Relaxed structures from a DFT study of As on B's site in BAs (F-43m)

They can include metastable forms and reference structures, such as a clean host or a free molecule. Learned potentials proposed many of the starting structures, and made any amorphous part.

A periodic cell (As129B127, charge +2), relaxed in r2SCAN:
256
Lattice="-9.5691 9.5691 9.5691 9.5691 -9.5691 9.5691 9.5691 9.5691 -9.5691" pbc="T T T"
As 8.21 8.211 -8.21
B 9.584 7.132 -7.132
B 7.131 9.585 -7.131
As 8.363 5.948 -5.948
As 5.947 8.364 -5.948
B 4.784 4.785 -4.785
B 9.574 4.768 -4.768
B 7.173 7.174 -4.772
B 4.767 9.576 -4.768
As 3.589 3.59 -3.589
As 8.372 3.58 -3.58
As 13.149 3.592 -3.592
As 5.976 5.977 -3.581
As 10.764 5.979 -3.582
As 3.579 8.373 -3.58
As 8.37 8.371 -3.579
As 5.978 10.765 -3.582
As 3.591 13.15 -3.592
B 4.791 2.398 -2.397
B 9.569 2.388 -2.388
B 14.34 2.395 -2.395
B 2.397 4.792 -2.398
B 7.179 4.784 -2.391
B 11.959 4.785 -2.389
B 4.783 7.18 -2.391
B 9.569 7.176 -2.388
B 2.387 9.57 -2.388
B 7.175 9.57 -2.388
B 4.784 11.96 -2.389
B 2.394 14.341 -2.395
As 3.607 1.197 -1.196
As 8.374 1.195 -1.194
As 13.148 1.198 -1.198
As 1.195 3.608 -1.196
As 5.985 3.59 -1.195
As 10.762 3.588 -1.195
As 3.589 5.987 -1.195
As 8.373 5.981 -1.194
As 1.194 8.375 -1.194
As 5.98 8.374 -1.194
As 3.587 10.764 -1.195
As 1.197 13.149 -1.198
As -0.002 0 0
B 4.797 0 0
B 9.568 0 0
B 14.339 0 0
B 2.436 2.437 -0.016
B 7.179 2.393 0
B 11.957 2.393 0.001
B -0.001 4.798 0
B 4.8 4.801 -0.006
B 9.568 4.785 0
B 2.392 7.181 -0.001
B 7.18 7.181 -0.001
B -0.001 9.569 0
B 4.783 9.569 0
B 2.392 11.958 0.001
B -0.001 14.34 0
As 3.607 -1.197 1.197
As 8.374 -1.195 1.195
As 13.148 -1.198 1.198
As 5.988 1.198 1.199
As 10.762 1.195 1.195
As 15.529 1.197 1.197
As -1.198 3.608 1.197
As 3.62 3.621 1.205
As 8.374 3.588 1.196
As 13.15 3.59 1.196
As 1.197 5.989 1.199
As 5.988 5.989 1.196
As 10.763 5.981 1.195
As -1.196 8.375 1.195
As 3.587 8.375 1.196
As 8.373 8.374 1.194
As 1.194 10.763 1.195
As 5.98 10.764 1.195
As -1.199 13.149 1.199
As 3.589 13.152 1.196
As 1.195 15.53 1.197
As 1.357 1.358 1.359
B 4.791 -2.398 2.398
B 9.569 -2.388 2.389
B 14.34 -2.395 2.396
B 2.436 -0.016 2.438
B 7.179 -0.001 2.393
B 11.957 0.001 2.393
B -0.017 2.437 2.438
B 4.796 2.395 2.396
B 9.567 2.389 2.389
B 14.345 2.398 2.398
B -2.399 4.792 2.398
B 2.394 4.797 2.396
B 7.177 4.785 2.389
B 11.957 4.784 2.391
B -0.002 7.181 2.393
B 4.784 7.178 2.389
B 9.567 7.176 2.389
B -2.39 9.57 2.389
B 2.387 9.568 2.389
B 7.175 9.568 2.389
B 0 11.958 2.393
B 4.783 11.958 2.391
B -2.396 14.341 2.396
B 2.397 14.346 2.398
As 3.589 -3.59 3.59
As 8.372 -3.58 3.581
As 13.149 -3.592 3.592
As 1.195 -1.197 3.609
As 5.985 -1.196 3.591
As 10.762 -1.195 3.589
As -1.198 1.197 3.609
As 3.62 1.205 3.621
As 8.374 1.195 3.589
As 13.15 1.196 3.59
As -3.591 3.59 3.59
As 1.204 3.621 3.621
As 5.987 3.592 3.593
As 10.764 3.58 3.581
As -1.197 5.987 3.591
As 3.591 5.988 3.592
As 8.372 5.979 3.583
As -3.582 8.373 3.581
As 1.194 8.375 3.589
As 5.978 8.374 3.583
As -1.196 10.763 3.589
As 3.579 10.765 3.581
As -3.593 13.15 3.593
As 1.194 13.152 3.591
B 4.784 -4.785 4.785
B 9.574 -4.768 4.768
B 2.397 -2.398 4.792
B 7.179 -2.391 4.784
B 11.959 -2.389 4.785
B -0.001 0 4.798
B 4.8 -0.007 4.801
B 9.568 0 4.785
B -2.399 2.398 4.792
B 2.394 2.395 4.797
B 7.177 2.389 4.785
B 11.957 2.391 4.784
B -4.786 4.785 4.785
B -0.008 4.801 4.801
B 4.783 4.784 4.784
B 9.561 4.768 4.769
B -2.392 7.18 4.784
B 2.388 7.178 4.785
B 7.17 7.171 4.778
B -4.769 9.576 4.769
B -0.001 9.569 4.785
B 4.767 9.563 4.768
B -2.39 11.96 4.785
B 2.39 11.958 4.785
As 8.363 -5.948 5.949
As 10.773 5.948 5.949
As -5.95 8.364 5.949
As 5.947 10.774 5.949
As 5.976 -3.581 5.977
As 10.764 -3.582 5.979
As 3.589 -1.196 5.987
As 8.373 -1.194 5.981
As 1.197 1.198 5.99
As 5.988 1.196 5.989
As 10.763 1.194 5.981
As -1.197 3.59 5.987
As 3.591 3.592 5.989
As 8.372 3.583 5.979
As -3.582 5.977 5.977
As 1.195 5.989 5.989
As 5.978 5.979 5.98
As -1.195 8.374 5.981
As 3.581 8.374 5.979
As 8.371 8.373 5.961
As -3.584 10.765 5.979
As 1.193 10.764 5.981
B 9.584 -7.132 7.132
B 9.552 7.132 7.132
B -7.133 9.586 7.132
B 7.131 9.553 7.132
B 7.173 -4.772 7.174
B 4.783 -2.391 7.18
B 9.569 -2.389 7.176
B 2.392 -0.001 7.181
B 7.18 -0.001 7.181
B -0.002 2.393 7.181
B 4.784 2.389 7.179
B 9.567 2.389 7.176
B -2.392 4.784 7.18
B 2.388 4.785 7.178
B 7.17 4.777 7.172
B -4.773 7.174 7.174
B -0.002 7.181 7.181
B 4.776 7.171 7.172
B -2.39 9.57 7.176
B 2.387 9.568 7.176
As 8.209 -8.211 8.211
As -8.212 8.211 8.211
As 5.947 -5.948 8.364
As 3.579 -3.58 8.374
As 8.37 -3.58 8.371
As 1.194 -1.195 8.375
As 5.98 -1.194 8.374
As -1.196 1.195 8.375
As 3.587 1.195 8.375
As 8.373 1.194 8.375
As -3.581 3.58 8.373
As 1.194 3.588 8.375
As 5.978 3.582 8.374
As -5.95 5.948 8.364
As -1.195 5.981 8.374
As 3.581 5.979 8.374
As 8.371 5.961 8.373
As -3.581 8.371 8.371
As 1.193 8.374 8.375
As 5.96 8.373 8.373
B 7.131 -7.132 9.586
B 4.767 -4.768 9.576
B 2.387 -2.388 9.571
B 7.175 -2.389 9.57
B -0.001 0 9.569
B 4.783 0 9.57
B -2.39 2.388 9.571
B 2.387 2.388 9.568
B 7.175 2.389 9.569
B -4.769 4.768 9.576
B -0.001 4.785 9.569
B 4.767 4.768 9.563
B -7.133 7.132 9.586
B 7.131 7.132 9.553
B -2.39 7.176 9.57
B 2.387 7.176 9.569
As 5.978 -3.582 10.765
As 3.587 -1.195 10.764
As 1.194 1.195 10.764
As 5.98 1.194 10.765
As -1.196 3.588 10.764
As 3.579 3.58 10.765
As 5.947 5.948 10.775
As -3.584 5.979 10.765
As 1.193 5.981 10.765
B 4.784 -2.389 11.96
B 2.392 0.001 11.958
B 0 2.393 11.958
B 4.783 2.391 11.959
B -2.39 4.785 11.96
B 2.39 4.784 11.958
As 1.197 -1.198 13.149
As -1.199 1.198 13.149
As 3.591 -3.592 13.15
As 3.589 1.196 13.152
As -3.593 3.592 13.15
As 1.194 3.59 13.152
B 2.394 -2.395 14.342
B -0.001 0 14.341
B -2.396 2.395 14.342
B 2.397 2.398 14.347
As 1.195 1.197 15.53

A periodic cell (As129B127, charge +1, net moment 1 μB), relaxed in r2SCAN:
256
Lattice="-9.5691 9.5691 9.5691 9.5691 -9.5691 9.5691 9.5691 9.5691 -9.5691" pbc="T T T"
B 9.547 7.181 -7.156
As 8.361 5.982 -5.97
As 13.155 5.979 -5.974
As 5.978 8.372 -5.98
As 10.762 8.372 -5.975
As 8.375 10.758 -5.983
B 4.784 4.787 -4.784
B 9.567 4.787 -4.782
B 7.17 7.178 -4.779
B 4.783 9.567 -4.784
B 7.179 11.95 -4.787
As 8.374 3.594 -3.587
As 13.157 3.589 -3.587
As 5.977 5.982 -3.586
As 10.765 5.982 -3.587
As 3.589 8.371 -3.586
As 8.371 8.372 -3.587
As 5.981 10.759 -3.589
B 4.783 2.401 -2.392
B 9.588 2.413 -2.396
B 14.353 2.392 -2.392
B 2.391 4.787 -2.391
B 7.176 4.787 -2.392
B 11.966 4.79 -2.393
B 4.783 7.177 -2.392
B 9.568 7.177 -2.392
B 2.391 9.567 -2.393
B 7.176 9.567 -2.391
B 4.783 11.953 -2.392
As 3.586 1.209 -1.194
As 8.406 1.23 -1.191
As 13.158 1.196 -1.197
As 17.936 1.198 -1.197
As 5.981 3.594 -1.194
As 10.774 3.599 -1.197
As 3.59 5.982 -1.198
As 8.371 5.982 -1.197
As 1.196 8.372 -1.197
As 5.977 8.371 -1.198
As 3.586 10.759 -1.194
As 8.374 10.76 -1.197
As 5.981 13.145 -1.194
As 3.401 15.364 -1.009
B 4.775 0.048 0.049
B 9.579 0.003 0.004
B 19.131 0.004 0.004
B 2.388 2.398 0.004
B 7.179 2.404 0.004
B 11.962 2.394 -0.002
B 16.742 2.391 -0.001
B 0 4.787 -0.001
B 4.783 4.787 0.001
B 9.569 4.787 -0.002
B 2.397 7.178 -0.005
B 7.17 7.176 -0.005
B 4.784 9.567 0.001
B 9.567 9.566 -0.001
B 2.388 11.95 0.004
B 7.179 11.956 0.004
B 4.792 14.305 0.049
B 2.343 16.755 0.049
As 3.586 -1.195 1.209
As 8.406 -1.191 1.231
As 13.158 -1.197 1.196
As 17.936 -1.197 1.199
As 1.195 1.197 1.197
As 5.984 1.23 1.231
As 10.771 1.199 1.2
As 15.548 1.186 1.186
As 3.588 3.594 1.199
As 8.375 3.595 1.2
As 13.157 3.586 1.191
As 1.205 5.982 1.186
As 5.979 5.982 1.196
As 10.762 5.982 1.191
As 3.588 8.372 1.196
As 8.362 8.372 1.186
As 1.192 10.758 1.2
As 5.979 10.76 1.199
As 3.582 13.123 1.231
As 1.161 15.545 1.231
B 4.783 -2.392 2.401
B 9.588 -2.396 2.413
B 14.353 -2.392 2.393
B 2.388 0.004 2.399
B 7.179 0.003 2.404
B 11.962 -0.003 2.394
B 16.742 -0.002 2.392
B -0.001 2.392 2.393
B 4.779 2.413 2.413
B 9.568 2.392 2.393
B 14.349 2.372 2.372
B 2.393 4.787 2.391
B 7.173 4.787 2.394
B 11.957 4.781 2.387
B 0.019 7.181 2.372
B 4.783 7.177 2.393
B 9.548 7.173 2.373
B 2.394 9.567 2.394
B 7.174 9.566 2.392
B 4.788 11.941 2.413
B -0.001 11.961 2.393
B -2.395 14.356 2.394
B 2.388 14.35 2.404
As 8.374 -3.588 3.594
As 13.157 -3.587 3.589
As 5.981 -1.195 3.595
As 10.774 -1.197 3.599
As 3.588 1.198 3.594
As 8.375 1.199 3.596
As 13.157 1.191 3.587
As 1.202 3.585 3.586
As 5.979 3.599 3.599
As 10.764 3.588 3.588
As 15.554 3.554 3.555
As -1.163 5.976 3.554
As 3.589 5.982 3.589
As 8.367 5.982 3.587
As 13.155 5.979 3.576
As 1.2 8.372 3.587
As 5.978 8.372 3.589
As 10.73 8.378 3.555
As -1.197 10.766 3.588
As 3.588 10.755 3.599
As 8.365 10.769 3.586
As 1.192 13.154 3.596
As 5.979 13.155 3.594
B 14.344 4.736 4.737
B -2.345 7.186 4.737
B 11.912 7.168 4.737
B 4.784 -4.785 4.788
B 9.567 -4.783 4.788
B 2.391 -2.392 4.788
B 7.176 -2.393 4.788
B 11.966 -2.393 4.79
B 0 -0.002 4.788
B 4.783 0 4.788
B 9.569 -0.003 4.787
B 2.393 2.391 4.788
B 7.173 2.394 4.787
B 11.957 2.387 4.781
B 0.01 4.781 4.782
B 4.783 4.79 4.791
B 9.562 4.781 4.782
B 2.394 7.177 4.785
B 7.173 7.176 4.785
B 0.005 9.573 4.781
B 4.784 9.564 4.791
B 9.557 9.573 4.782
B -2.39 11.967 4.781
B 2.394 11.96 4.787
As -3.403 5.795 5.795
As 8.362 -5.97 5.982
As 13.155 -5.975 5.98
As 5.977 -3.586 5.983
As 10.765 -3.587 5.982
As 3.589 -1.198 5.983
As 8.371 -1.197 5.982
As 1.205 1.186 5.982
As 5.978 1.196 5.982
As 10.762 1.191 5.982
As -1.163 3.554 5.976
As 3.588 3.589 5.982
As 8.367 3.586 5.982
As 13.155 3.576 5.98
As 1.201 5.979 5.98
As 5.978 5.983 5.983
As 10.752 5.979 5.98
As -1.185 8.374 5.98
As 3.589 8.371 5.983
As 8.366 8.374 5.98
As -3.588 10.778 5.98
As 1.2 10.768 5.982
As 5.978 10.765 5.982
B 9.548 -7.157 7.181
B 7.17 -4.779 7.178
B 4.783 -2.392 7.177
B 9.568 -2.392 7.177
B 2.397 -0.006 7.178
B 7.17 -0.006 7.177
B 0.019 2.372 7.181
B 4.783 2.392 7.177
B 9.548 2.372 7.173
B -2.345 4.737 7.186
B 11.912 4.736 7.169
B 2.394 4.784 7.178
B 7.173 4.784 7.177
As -4.786 7.176 7.178
B 0.007 7.177 7.177
B 4.783 7.177 7.177
B 9.56 7.177 7.177
B -2.345 9.617 7.168
B 2.394 9.569 7.177
B 7.173 9.569 7.178
As 5.979 -5.98 8.372
As 10.762 -5.975 8.373
As 3.589 -3.586 8.372
As 8.371 -3.587 8.372
As 1.196 -1.197 8.372
As 5.977 -1.198 8.372
As 3.588 1.196 8.372
As 8.361 1.186 8.373
As 1.2 3.586 8.373
As 5.978 3.589 8.372
As 10.73 3.554 8.378
As -1.185 5.979 8.375
As 3.589 5.983 8.371
As 8.366 5.979 8.375
As 1.201 8.374 8.375
As 5.978 8.371 8.371
As 10.751 8.374 8.375
As -3.404 8.559 8.559
B 4.783 -4.785 9.567
B 2.391 -2.393 9.567
B 7.176 -2.392 9.567
B 4.784 0 9.567
B 9.567 -0.002 9.567
B 2.394 2.394 9.568
B 7.174 2.391 9.567
B 0.005 4.781 9.573
B 4.784 4.79 9.564
B 9.557 4.781 9.573
B -2.345 7.168 9.618
B 2.394 7.176 9.57
B 7.173 7.178 9.57
B 4.783 9.564 9.564
As 8.375 -5.984 10.759
As 5.981 -3.59 10.76
As 3.586 -1.195 10.76
As 8.374 -1.197 10.761
As 1.192 1.199 10.759
As 5.979 1.198 10.761
As -1.197 3.588 10.766
As 3.588 3.599 10.755
As 8.365 3.585 10.769
As -3.588 5.979 10.778
As 1.2 5.982 10.768
As 5.978 5.982 10.765
B 4.787 2.413 11.942
B 7.179 -4.788 11.951
B 4.783 -2.392 11.954
B 2.388 0.003 11.951
B 7.179 0.004 11.956
B -0.001 2.392 11.962
B -2.39 4.781 11.968
B 2.394 4.787 11.961
As 5.981 -1.195 13.145
As 3.582 1.23 13.124
As 1.192 3.595 13.155
As 5.979 3.594 13.156
B 4.792 0.048 14.306
B -2.395 2.394 14.357
B 2.388 2.404 14.351
As 3.402 -1.011 15.365
As 1.161 1.23 15.545
B 2.343 0.048 16.755

A periodic cell (As129B127), relaxed in r2SCAN:
256
Lattice="-9.5691 9.5691 9.5691 9.5691 -9.5691 9.5691 9.5691 9.5691 -9.5691" pbc="T T T"
B 9.544 7.179 -7.153
As 8.36 5.983 -5.968
As 13.156 5.98 -5.977
As 5.978 8.372 -5.979
As 10.761 8.372 -5.976
As 8.374 10.759 -5.983
B 4.784 4.786 -4.784
B 9.566 4.787 -4.782
B 7.169 7.177 -4.777
B 4.783 9.568 -4.784
B 7.179 11.952 -4.787
As 3.587 3.592 -3.589
As 8.374 3.593 -3.587
As 13.158 3.589 -3.587
As 5.977 5.982 -3.585
As 10.765 5.982 -3.587
As 3.59 8.372 -3.585
As 8.371 8.372 -3.587
As 5.98 10.762 -3.589
B 4.783 2.396 -2.392
B 9.591 2.416 -2.394
B 14.353 2.392 -2.392
B 2.392 4.786 -2.391
B 7.175 4.786 -2.392
B 11.967 4.792 -2.392
B 4.783 7.177 -2.392
B 9.568 7.177 -2.392
B 2.392 9.568 -2.392
B 7.175 9.568 -2.391
B 4.783 11.958 -2.392
As 3.584 1.202 -1.193
As 8.406 1.231 -1.194
As 13.157 1.195 -1.197
As 17.936 1.199 -1.196
As 5.98 3.592 -1.195
As 10.776 3.6 -1.197
As 3.59 5.982 -1.198
As 8.371 5.981 -1.197
As 1.196 8.372 -1.197
As 5.977 8.372 -1.198
As 3.587 10.762 -1.195
As 8.374 10.761 -1.196
As 5.982 13.152 -1.193
As 3.38 15.343 -0.989
B 9.578 0.003 0.004
B 19.132 0.002 0.002
B 2.389 2.397 0.002
B 7.179 2.402 0.004
B 11.962 2.394 -0.002
B 16.742 2.391 -0.002
B 0.001 4.787 -0.002
B 4.783 4.786 0
B 9.57 4.787 -0.002
B 2.398 7.177 -0.007
B 7.169 7.176 -0.006
B 4.784 9.568 0
B 9.566 9.567 -0.002
B 2.388 11.952 0.004
B 7.177 11.957 0.002
B 4.78 0.05 0.05
B 4.786 14.304 0.05
B 2.341 16.749 0.05
As 3.584 -1.193 1.202
As 8.406 -1.194 1.231
As 13.157 -1.197 1.196
As 17.936 -1.197 1.199
As 1.195 1.196 1.196
As 5.981 1.231 1.231
As 10.77 1.199 1.199
As 15.547 1.184 1.185
As 3.588 3.593 1.199
As 8.374 3.595 1.199
As 13.157 3.586 1.192
As 1.207 5.983 1.185
As 5.978 5.981 1.196
As 10.762 5.981 1.192
As 3.589 8.372 1.196
As 8.36 8.371 1.185
As 1.193 10.759 1.199
As 5.979 10.761 1.199
As 3.585 13.123 1.231
As 1.16 15.548 1.231
B 4.783 -2.392 2.396
B 9.591 -2.395 2.416
B 14.352 -2.392 2.393
B 2.389 0.002 2.397
B 7.179 0.003 2.403
B 11.962 -0.002 2.394
B 16.742 -0.002 2.391
B -0.001 2.392 2.392
B 4.781 2.416 2.416
B 9.568 2.393 2.393
B 14.35 2.369 2.369
B 2.393 4.787 2.391
B 7.173 4.787 2.395
B 11.958 4.783 2.388
B 0.022 7.179 2.369
B 4.783 7.177 2.393
B 9.545 7.174 2.37
B 2.394 9.567 2.394
B 7.174 9.567 2.391
B 4.786 11.938 2.416
B -0.001 11.961 2.393
B -2.396 14.356 2.395
B 2.388 14.35 2.403
As 8.374 -3.588 3.593
As 13.158 -3.588 3.59
As 5.98 -1.196 3.592
As 10.776 -1.198 3.601
As 3.588 1.199 3.593
As 8.374 1.199 3.595
As 13.157 1.192 3.586
As 1.201 3.586 3.586
As 5.978 3.6 3.601
As 10.764 3.589 3.589
As 15.55 3.554 3.554
As -1.163 5.979 3.554
As 3.588 5.982 3.59
As 8.367 5.981 3.586
As 13.154 5.978 3.583
As 1.2 8.372 3.586
As 5.979 8.372 3.59
As 10.73 8.375 3.555
As -1.197 10.765 3.589
As 3.589 10.753 3.601
As 8.366 10.768 3.586
As 1.193 13.155 3.595
As 5.979 13.155 3.593
B 14.349 4.735 4.735
B -2.344 7.18 4.735
B 11.911 7.174 4.736
B 4.784 -4.784 4.786
B 9.566 -4.782 4.787
B 2.392 -2.392 4.786
B 7.175 -2.393 4.786
B 11.967 -2.393 4.792
B 0.001 -0.002 4.787
B 4.783 0 4.786
B 9.57 -0.002 4.787
B 2.393 2.391 4.787
B 7.173 2.394 4.787
B 11.958 2.388 4.783
B 0.009 4.781 4.782
B 4.783 4.792 4.792
B 9.563 4.783 4.783
B 2.393 7.177 4.785
B 7.174 7.176 4.785
B 0.004 9.571 4.783
B 4.784 9.562 4.792
B 9.558 9.572 4.782
B -2.392 11.966 4.783
B 2.394 11.96 4.787
As -3.383 5.774 5.774
As 8.36 -5.969 5.983
As 5.977 -3.586 5.982
As 10.765 -3.588 5.982
As 3.59 -1.199 5.982
As 8.371 -1.197 5.982
As 1.207 1.184 5.983
As 5.978 1.195 5.982
As 10.762 1.192 5.982
As -1.163 3.554 5.979
As 3.588 3.589 5.982
As 8.367 3.586 5.982
As 13.154 3.583 5.978
As 1.198 5.98 5.981
As 5.978 5.983 5.984
As 10.758 5.978 5.978
As -1.191 8.376 5.978
As 3.588 8.37 5.984
As 8.369 8.374 5.981
As -3.587 10.771 5.978
As 1.2 10.768 5.982
As 5.979 10.764 5.982
B 9.545 -7.154 7.18
B 7.169 -4.778 7.178
B 4.783 -2.392 7.177
B 9.568 -2.392 7.177
B 2.398 -0.007 7.178
B 7.169 -0.007 7.177
B 0.022 2.369 7.18
B 4.783 2.392 7.177
B 9.545 2.369 7.175
B -2.344 4.735 7.18
B 11.91 4.735 7.174
B 2.392 4.785 7.178
B 7.174 4.785 7.177
As -4.786 7.176 7.178
B 0.002 7.177 7.177
B 4.783 7.177 7.177
B 9.565 7.177 7.177
B -2.344 9.619 7.174
B 2.393 9.569 7.177
B 7.174 9.569 7.178
As 5.978 -5.98 8.373
As 10.762 -5.976 8.373
As 3.59 -3.586 8.372
As 8.371 -3.587 8.373
As 1.196 -1.197 8.373
As 5.977 -1.199 8.372
As 3.589 1.195 8.373
As 8.36 1.184 8.372
As 1.2 3.586 8.373
As 5.979 3.589 8.372
As 10.729 3.554 8.375
As -1.192 5.978 8.376
As 3.588 5.983 8.371
As 8.369 5.98 8.374
As 1.198 8.374 8.374
As 5.978 8.37 8.371
As 10.758 8.376 8.376
As -3.384 8.579 8.579
B 4.783 -4.784 9.568
B 2.392 -2.393 9.568
B 7.175 -2.392 9.568
B 4.784 0 9.568
B 9.566 -0.002 9.567
B 2.394 2.394 9.567
B 7.173 2.391 9.567
B 0.003 4.783 9.571
B 4.784 4.792 9.563
B 9.558 4.781 9.573
B -2.344 7.174 9.619
B 2.392 7.176 9.569
B 7.174 7.177 9.569
B 4.783 9.562 9.563
As 8.374 -5.983 10.76
As 5.98 -3.589 10.762
As 3.587 -1.195 10.762
As 8.374 -1.197 10.761
As 1.193 1.199 10.76
As 5.979 1.199 10.761
As -1.198 3.589 10.765
As 3.589 3.6 10.754
As 8.366 3.586 10.768
As -3.587 5.978 10.771
As 1.199 5.981 10.768
As 5.979 5.982 10.765
B 4.786 2.416 11.939
B 7.179 -4.788 11.952
B 4.783 -2.392 11.959
B 2.388 0.003 11.952
B 7.178 0.002 11.957
B -0.001 2.393 11.962
B -2.392 4.783 11.966
B 2.394 4.787 11.96
As 3.585 1.231 13.124
As 5.982 -1.193 13.152
As 1.193 3.595 13.156
As 5.979 3.593 13.156
B 4.787 0.05 14.305
B -2.396 2.394 14.357
B 2.388 2.402 14.351
As 3.382 -0.991 15.345
As 1.161 1.23 15.548
B 2.342 0.05 16.75
